Relaxed point defects in ScSi (Cmcm)

Each is one defect in a periodic cell, named by the atoms that it adds and removes. Nearby atoms may have rearranged, and its site needn't be the most stable one. Unless it was free, the lattice is the bulk crystal's, which may come from another functional.

One Sc vacancy (Sc23Si24), relaxed in r2SCAN:
47
Lattice="0 -9.8917 0 5.9885 4.9458 -7.3267 5.9885 -4.9458 7.3267" pbc="T T T"
Si 5.989 -0.757 -6.411
Sc 5.989 -6.283 -4.576
Si 4.04 -4.168 -4.608
Si 7.937 -4.168 -4.608
Sc 4.003 -1.382 -4.588
Sc 7.974 -1.382 -4.588
Si 5.989 0.814 -4.575
Si 5.989 -0.804 -2.764
Si 3.975 -5.735 -2.748
Si 8.002 -5.735 -2.748
Sc 5.989 -3.575 -2.728
Sc 3.985 1.377 -2.744
Sc 7.992 1.377 -2.744
Si 1.948 -9.114 -0.887
Si 5.989 -9.09 -0.925
Si 10.029 -9.114 -0.887
Sc 1.985 -6.328 -0.907
Sc 5.989 -6.328 -0.924
Sc 9.992 -6.328 -0.907
Si 3.99 -4.152 -0.913
Si 7.987 -4.152 -0.913
Sc 3.996 -1.377 -0.909
Sc 7.981 -1.377 -0.909
Sc 4.016 -8.522 0.916
Sc 7.961 -8.522 0.916
Si 3.986 -5.756 0.916
Si 7.991 -5.756 0.916
Sc 1.995 -3.555 0.916
Sc 5.989 -3.577 0.916
Sc 9.982 -3.555 0.916
Si 1.996 -0.793 0.916
Si 5.989 -0.792 0.916
Si 9.981 -0.793 0.916
Sc 3.996 -11.269 2.741
Sc 7.981 -11.269 2.741
Si 3.99 -4.152 2.745
Si 7.987 -4.152 2.745
Si 5.989 -9.09 2.757
Sc 5.989 -6.328 2.756
Si 5.989 -10.696 4.595
Sc 3.985 -8.515 4.576
Sc 7.992 -8.515 4.576
Si 3.975 -5.735 4.58
Si 8.002 -5.735 4.58
Sc 5.989 -3.575 4.56
Si 5.989 -9.077 6.407
Sc 5.989 -6.283 6.408

One Si vacancy (Sc24Si23, net moment 0.7 μB), relaxed in r2SCAN:
47
Lattice="0 -9.8917 0 5.9885 4.9458 -7.3267 5.9885 -4.9458 7.3267" pbc="T T T"
Sc 5.989 -3.61 -6.411
Sc 5.989 -6.346 -4.565
Si 3.997 -4.146 -4.576
Si 7.98 -4.146 -4.576
Sc 4.019 -1.376 -4.551
Sc 7.958 -1.376 -4.551
Si 5.989 0.733 -4.598
Si 3.991 -5.744 -2.74
Si 7.986 -5.744 -2.74
Sc 5.989 -3.565 -2.741
Si 5.989 -0.788 -2.734
Sc 4.016 1.379 -2.748
Sc 7.961 1.379 -2.748
Si 1.991 -9.092 -0.919
Si 5.989 -9.09 -0.889
Si 9.986 -9.092 -0.919
Sc 1.969 -6.322 -0.944
Sc 5.989 -6.308 -0.893
Sc 10.008 -6.322 -0.944
Si 3.981 -4.142 -0.915
Si 7.996 -4.142 -0.915
Sc 3.989 -1.375 -0.925
Sc 7.988 -1.375 -0.925
Sc 3.977 -8.508 0.916
Sc 8 -8.508 0.916
Si 3.943 -5.736 0.916
Si 8.034 -5.736 0.916
Sc 1.966 -3.578 0.916
Sc 5.989 -3.568 0.916
Sc 10.011 -3.578 0.916
Si 1.989 -0.801 0.916
Si 5.989 -0.793 0.916
Si 9.988 -0.801 0.916
Si 5.989 -9.09 2.72
Sc 5.989 -6.308 2.725
Si 3.981 -4.142 2.747
Si 7.996 -4.142 2.747
Sc 3.989 -11.266 2.757
Sc 7.988 -11.266 2.757
Si 5.989 -10.68 4.566
Sc 4.016 -8.513 4.58
Sc 7.961 -8.513 4.58
Si 3.991 -5.744 4.572
Si 7.986 -5.744 4.572
Sc 5.989 -3.565 4.573
Si 5.989 -9.159 6.429
Sc 5.989 -6.346 6.396
